Relaxed surfaces of Hg3BeTe4 (P-43m)

Miller indices refer to the conventional cell with roughly a = 6.4 Å. A slab's termination, or an adsorbate's site, needn't be the most stable one. Unless it was free, the lattice is the bulk crystal's, which may come from another functional.

A (100) slab (2 Be, 6 Hg and 8 Te atoms), relaxed in r2SCAN+rVV10:
16
Lattice="6.3003 0 0 0 6.3003 0 0 0 26.8605" pbc="T T F"
Hg 3.15 0 8.485
Te 5.194 1.631 8.764
Te 1.106 4.669 8.764
Hg 3.15 3.15 10.185
Be 0 0 10.321
Te 1.535 1.357 11.726
Te 4.765 4.943 11.726
Hg 0 3.15 13.193
Hg 3.15 0 13.668
Te 4.943 1.535 15.135
Te 1.357 4.765 15.135
Be 0 0 16.539
Hg 3.15 3.15 16.675
Te 1.631 1.106 18.096
Te 4.669 5.194 18.096
Hg 0 3.15 18.375

A (110) slab (3 Be, 9 Hg and 12 Te atoms), relaxed in r2SCAN+rVV10 with the first 8 atoms held:
24
Lattice="6.3003 0 0 0 8.9099 0 0 0 25.6003" pbc="T T F"
Te 1.432 4.455 11.585
Hg 3.15 2.227 11.788
Hg 3.15 6.682 11.788
Te 1.432 0 11.991
Be 0 0 14.015
Te 4.869 2.025 14.015
Hg 0 4.455 14.015
Te 4.869 6.885 14.015
Te 1.563 0 6.982
Te 1.107 4.455 7.388
Hg 2.749 2.307 7.929
Hg 2.749 6.602 7.929
Hg 0.215 0 9.419
Be 6.292 4.455 9.545
Te 4.929 2.394 9.6
Te 4.929 6.516 9.6
Te 1.479 0 15.99
Hg 3.25 2.192 16.358
Te 1.503 4.455 16.388
Hg 3.25 6.718 16.358
Be 5.931 4.455 17.858
Hg 5.81 0 17.983
Te 4.794 2.494 18.694
Te 4.794 6.415 18.694

A (310) slab (6 Be, 18 Hg and 24 Te atoms), relaxed in r2SCAN+rVV10 with the first 24 atoms held:
48
Lattice="6.3003 0 0 0 19.9232 0 0 0 29.2024" pbc="T T F"
Te 1.432 1.087 11.929
Hg 0 5.977 12.111
Be 0 15.939 12.111
Te 1.432 10.867 12.292
Te 4.869 17.749 13.016
Hg 3.15 2.988 13.107
Hg 3.15 12.95 13.107
Te 4.869 8.151 13.198
Te 1.432 15.033 13.922
Hg 0 0 14.103
Be 0 9.962 14.103
Te 1.432 4.89 14.285
Te 4.869 11.772 15.009
Hg 3.15 6.973 15.099
Hg 3.15 16.935 15.099
Te 4.869 2.174 15.19
Te 1.432 9.056 15.914
Be 0 3.985 16.095
Hg 0 13.946 16.095
Te 1.432 18.836 16.277
Te 4.869 5.795 17.001
Hg 3.15 0.996 17.092
Hg 3.15 10.958 17.092
Te 4.869 16.12 17.182
Te 0.983 2.885 8.135
Hg 3.051 1.279 8.383
Te 5.082 19.745 9.181
Hg 2.634 4.636 9.661
Te 1.349 7.026 9.807
Be 6.209 1.823 10.108
Te 1.12 16.936 10.126
Hg 3.17 15.303 10.414
Te 4.862 3.733 10.999
Hg 3.065 18.82 11.082
Te 5.207 13.867 11.23
Hg 2.717 8.584 11.553
Hg 5.8 8.258 17.728
Te 1.661 3.415 17.881
Be 6.259 17.976 18.081
Te 1.401 12.894 18.293
Hg 6.295 1.608 18.791
Hg 3.015 15.145 19.106
Te 4.643 19.515 19.171
Te 4.615 10.062 19.393
Be 5.747 12.136 19.472
Te 1.528 17.415 19.965
Hg 6.158 15.54 20.75
Te 4.543 13.49 21.055

A (100) slab (3 Be, 9 Hg and 12 Te atoms), relaxed in r2SCAN+rVV10 with the first 10 atoms held:
24
Lattice="6.3003 0 0 0 6.3003 0 0 0 33.1608" pbc="T T F"
Hg 3.15 0 13.43
Hg 0 3.15 13.43
Te 4.869 1.432 15.149
Te 1.432 4.869 15.149
Be 0 0 16.58
Hg 3.15 3.15 16.58
Te 1.432 1.432 18.012
Te 4.869 4.869 18.012
Hg 3.15 0 19.731
Hg 0 3.15 19.731
Hg 3.15 0 8.465
Te 5.191 1.625 8.753
Te 1.11 4.676 8.753
Hg 3.15 3.15 10.171
Be 0 0 10.318
Te 1.466 1.435 11.716
Te 4.834 4.865 11.716
Te 4.865 1.466 21.445
Te 1.435 4.834 21.445
Be 0 0 22.842
Hg 3.15 3.15 22.99
Te 1.625 1.11 24.407
Te 4.676 5.191 24.407
Hg 0 3.15 24.696
